Relaxed surfaces of Ni6SbTe2 (I-4m2)

Miller indices refer to the conventional cell with roughly a = 3.8 Å, c = 19.8 Å. A slab's termination, or an adsorbate's site, needn't be the most stable one. Unless it was free, the lattice is the bulk crystal's, which may come from another functional.

A (001) slab (24 Ni, 4 Sb and 8 Te atoms), relaxed in r2SCAN+rVV10:
36
Lattice="5.5072 0 0 0 5.5072 0 0 0 33.0079" pbc="T T F"
Te 5.454 2.792 8.547
Te 2.634 5.479 8.546
Ni 2.634 2.791 8.778
Ni 4.108 1.317 10.059
Ni 1.244 1.323 10.161
Ni 4.102 4.181 10.161
Ni 1.246 4.18 10.263
Ni 2.717 0.048 11.8
Sb 2.727 2.698 11.757
Ni 5.377 2.708 11.799
Sb 5.371 0.053 11.874
Ni 1.317 4.107 13.292
Ni 1.314 1.396 13.475
Ni 4.031 4.11 13.476
Ni 4.03 1.397 13.595
Te 0 2.836 15.044
Te 2.589 5.425 15.04
Ni 4.043 1.38 16.311
Ni 1.289 4.137 16.692
Te 5.343 0.092 17.962
Te 2.754 2.682 17.959
Ni 1.276 4.121 19.407
Ni 1.277 1.408 19.527
Ni 4.067 4.122 19.527
Ni 4.07 1.41 19.71
Sb 2.618 5.464 21.128
Ni 2.624 2.809 21.203
Sb 5.48 2.819 21.246
Ni 5.471 5.47 21.202
Ni 3.999 1.337 22.74
Ni 1.348 1.336 22.842
Ni 3.998 4.194 22.841
Ni 1.355 4.201 22.944
Ni 5.388 2.727 24.224
Te 5.387 0.038 24.456
Te 2.7 2.726 24.456

A (001) slab (12 Ni, 2 Sb and 4 Te atoms), relaxed in r2SCAN+rVV10 with the first 9 atoms held:
18
Lattice="3.8942 0 0 0 3.8942 0 0 0 31.55" pbc="T T F"
Sb 0 0 11.822
Ni 1.947 1.947 11.822
Ni 1.947 0 13.465
Ni 0 1.947 13.48
Te 1.947 1.947 15.046
Ni 1.947 0 16.504
Te 0 0 17.962
Ni 1.947 0 19.543
Ni 0 1.947 19.528
Te 1.947 1.947 8.411
Ni 0 0 8.68
Ni 1.947 0 10.164
Ni 0 1.947 10.164
Ni 0 0 21.2
Sb 1.947 1.947 21.186
Ni 1.947 0 22.845
Ni 0 1.947 22.844
Te 0 0 24.399
